Relaxed crystal structures

Cu2CdSiSe2S2 (Pmn21), relaxed in HSE06:
{"group": "Pmn2_1", "cell": {"a": 7.798, "b": 6.699, "c": 6.453}, "sites": [["Cu", "4b", 0.2521, 0.3418, 0.01], ["Cd", "2a", 0, 0.8425, 0.9824], ["Si", "2a", 0, 0.1863, 0.4824], ["Se", "2a", 0, 0.8568, 0.3926], ["Se", "2a", 0, 0.2076, 0.8357], ["S", "4b", 0.2219, 0.3399, 0.3664]]}

Cu2ZnSiSe2S2 (P1), relaxed in HSE06:
{"group": "P1", "cell": {"a": 5.462, "b": 5.461, "c": 6.604, "alpha": 115.06, "beta": 65.65, "gamma": 90}, "sites": [["Cu", "1a", 0, 0, 0], ["Cu", "1a", 0.7259, 0.7799, 0.5002], ["Zn", "1a", 0.226, 0.2369, 0.5004], ["Si", "1a", 0.4636, 0.5018, 0.0005], ["Se", "1a", 0.5946, 0.3887, 0.2424], ["Se", "1a", 0.828, 0.6225, 0.7578], ["S", "1a", 0.1213, 0.851, 0.2358], ["S", "1a", 0.358, 0.1505, 0.7659]]}
